Relaxed structures: Pm-3m NdHg(110) on Pnma TiSi(001)

6 cells of NdHg(110) on 5 of TiSi(001), with [1-11] along [100]; the film is strained by −1.2% and −2.6% in the plane and +2.4% along its normal. The learned potential PET-MAD placed the film on the substrate, for up to three pairs of terminations. DFT then relaxed up to 6 Å on each side of the interface, with the rest of the substrate held and the rest of the film rigid, and the same atoms of each slab alone.

The interface (30 Hg, 30 Nd, 50 Si and 50 Ti atoms), relaxed in r2SCAN+rVV10:
160
Lattice="0 6.4998 0 -18.1347 0 0 0 0 38.4" pbc="T T F"
Si -15.416 0.216 6.683
Si -11.789 0.216 6.683
Si -8.162 0.216 6.683
Si -4.535 0.216 6.683
Si -0.908 0.216 6.683
Ti -17.23 1.908 6.781
Ti -13.604 1.908 6.781
Ti -9.977 1.908 6.781
Ti -6.35 1.908 6.781
Ti -2.723 1.908 6.781
Si -15.417 3.554 7.608
Si -11.79 3.554 7.608
Si -8.163 3.554 7.608
Si -4.536 3.554 7.608
Si -0.909 3.554 7.608
Ti -17.23 5.382 7.843
Ti -13.603 5.382 7.843
Ti -9.976 5.382 7.843
Ti -6.349 5.382 7.843
Ti -2.722 5.382 7.843
Ti -15.416 1.163 9.131
Ti -11.789 1.163 9.131
Ti -8.162 1.163 9.131
Ti -4.535 1.163 9.131
Ti -0.908 1.163 9.131
Si -17.229 2.981 9.166
Si -13.602 2.981 9.166
Si -9.975 2.981 9.166
Si -6.348 2.981 9.166
Si -2.721 2.981 9.166
Si -17.229 6.213 10.242
Si -13.602 6.213 10.242
Si -9.975 6.213 10.242
Si -6.348 6.213 10.242
Si -2.721 6.213 10.242
Ti -15.415 4.403 10.291
Ti -11.788 4.403 10.291
Ti -8.161 4.403 10.291
Ti -4.534 4.403 10.291
Ti -0.907 4.403 10.291
Ti -17.228 2.107 11.579
Ti -13.601 2.107 11.579
Ti -9.974 2.107 11.579
Ti -6.347 2.107 11.579
Ti -2.72 2.107 11.579
Si -15.415 0.286 11.661
Si -11.787 0.286 11.661
Si -8.161 0.286 11.661
Si -4.534 0.286 11.661
Si -0.907 0.286 11.661
Si -15.415 3.536 12.711
Si -11.787 3.536 12.711
Si -8.161 3.536 12.711
Si -4.534 3.536 12.711
Si -0.907 3.536 12.711
Ti -17.227 5.351 12.789
Ti -13.598 5.356 12.786
Ti -9.972 5.362 12.806
Ti -6.348 5.352 12.793
Ti -2.72 5.353 12.799
Ti -15.414 1.14 14.068
Ti -8.166 1.144 14.085
Ti -4.518 1.133 14.081
Ti -0.901 1.137 14.113
Ti -11.786 1.155 14.086
Si -17.226 2.968 14.136
Si -13.6 2.97 14.136
Si -9.971 2.969 14.162
Si -6.348 2.955 14.176
Si -2.718 2.963 14.162
Ti -11.788 4.436 15.225
Si -17.23 6.199 15.206
Si -13.597 6.234 15.207
Si -9.977 6.232 15.24
Si -6.356 6.219 15.196
Si -2.692 6.191 15.237
Ti -15.406 4.398 15.275
Ti -8.17 4.372 15.342
Ti -4.535 4.385 15.306
Ti -0.895 4.352 15.342
Ti -17.201 2.114 16.492
Ti -13.601 2.107 16.5
Ti -9.972 2.133 16.571
Ti -6.365 2.102 16.597
Ti -2.698 2.108 16.552
Si -15.423 0.286 16.696
Si -8.183 0.282 16.732
Si -4.514 0.276 16.664
Si -11.786 0.307 16.756
Si -0.871 0.262 16.775
Si -11.827 3.531 17.558
Ti -6.356 5.241 17.568
Si -15.375 3.401 17.724
Ti -17.163 5.165 17.662
Ti -9.99 5.23 17.713
Ti -13.634 5.276 17.66
Ti -2.709 5.256 17.747
Si -0.893 3.369 17.81
Si -4.517 3.462 17.767
Si -8.15 3.404 17.892
Hg -5.271 0.83 19.322
Hg -15.014 1.036 19.42
Nd -0.084 0.965 19.609
Nd -11.852 1.565 19.614
Nd -8.32 0.742 19.721
Hg -11.943 4.982 19.952
Nd -2.83 2.77 20.177
Nd -6.137 3.985 20.226
Hg -0.084 4.288 20.246
Hg -9.262 3.82 20.384
Hg -2.865 6.008 20.447
Nd -15.111 4.4 20.451
Nd -13.853 0.665 22.479
Nd -4.924 0.587 22.572
Hg -7.786 5.848 22.73
Hg -10.795 1.634 22.812
Nd -16.944 2.48 22.839
Nd -10.837 4.968 22.783
Hg -1.845 1.46 22.945
Hg -16.69 5.806 22.949
Nd -7.793 2.613 22.976
Hg -4.579 3.809 22.976
Nd -1.585 4.847 22.993
Hg -13.731 3.732 23.107
Nd -9.188 0.47 25.603
Nd -0.121 0.47 25.603
Hg -15.233 1.554 25.603
Hg -6.166 1.554 25.603
Nd -12.211 2.637 25.603
Nd -3.143 2.637 25.603
Hg -9.188 3.72 25.603
Hg -0.121 3.72 25.603
Nd -15.233 4.804 25.603
Nd -6.166 4.804 25.603
Hg -12.211 5.887 25.603
Hg -3.143 5.887 25.603
Nd -13.719 0.464 28.335
Nd -4.652 0.464 28.335
Nd -16.741 2.631 28.335
Nd -7.674 2.631 28.335
Nd -10.696 4.797 28.335
Nd -1.629 4.797 28.335
Hg -10.699 1.546 28.771
Hg -1.632 1.546 28.771
Hg -13.722 3.713 28.771
Hg -4.654 3.713 28.771
Hg -16.744 5.88 28.771
Hg -7.677 5.88 28.771
Hg -15.232 1.549 31.088
Hg -6.164 1.549 31.088
Hg -9.187 3.715 31.088
Hg -0.119 3.715 31.088
Hg -12.209 5.882 31.088
Hg -3.142 5.882 31.088
Nd -9.189 0.467 31.486
Nd -0.121 0.467 31.486
Nd -12.211 2.633 31.486
Nd -3.144 2.633 31.486
Nd -15.234 4.8 31.486
Nd -6.166 4.8 31.486

The strained slab of Pm-3m NdHg(110) alone (30 Hg and 30 Nd atoms), relaxed in r2SCAN+rVV10:
60
Lattice="0 6.4998 0 -18.1347 0 0 0 0 25.6" pbc="T T F"
Nd -0.012 0.61 7.25
Nd -6.056 4.946 7.248
Nd -12.102 2.777 7.257
Nd -9.136 0.494 7.359
Nd -3.092 2.663 7.355
Nd -15.181 4.829 7.357
Hg -15.092 1.58 7.489
Hg -6.15 1.693 7.452
Hg -9.044 3.745 7.488
Hg -0.105 3.858 7.457
Hg -3.001 5.913 7.488
Hg -12.194 6.024 7.46
Hg -1.501 1.498 9.92
Hg -10.737 1.633 9.886
Hg -13.591 3.666 9.925
Hg -4.693 3.805 9.879
Hg -7.543 5.829 9.921
Hg -16.784 5.97 9.881
Nd -13.703 0.439 10.124
Nd -4.574 0.545 10.105
Nd -7.654 2.603 10.123
Nd -16.665 2.71 10.105
Nd -1.614 4.772 10.125
Nd -10.615 4.873 10.107
Nd -9.118 0.508 12.772
Nd -0.05 0.508 12.772
Hg -15.163 1.592 12.772
Hg -6.095 1.592 12.772
Nd -12.14 2.675 12.772
Nd -3.073 2.675 12.772
Hg -9.118 3.758 12.772
Hg -0.05 3.758 12.772
Nd -15.163 4.841 12.772
Nd -6.095 4.841 12.772
Hg -12.14 5.925 12.772
Hg -3.073 5.925 12.772
Nd -13.648 0.502 15.504
Nd -4.581 0.502 15.504
Nd -16.671 2.668 15.504
Nd -7.603 2.668 15.504
Nd -10.626 4.835 15.504
Nd -1.558 4.835 15.504
Hg -10.629 1.584 15.941
Hg -1.561 1.584 15.941
Hg -13.651 3.751 15.941
Hg -4.584 3.751 15.941
Hg -16.673 5.918 15.941
Hg -7.606 5.918 15.941
Hg -15.161 1.586 18.258
Hg -6.094 1.586 18.258
Hg -9.116 3.753 18.258
Hg -0.049 3.753 18.258
Hg -12.139 5.92 18.258
Hg -3.071 5.92 18.258
Nd -9.118 0.504 18.655
Nd -0.051 0.504 18.655
Nd -12.141 2.671 18.655
Nd -3.073 2.671 18.655
Nd -15.163 4.838 18.655
Nd -6.096 4.838 18.655
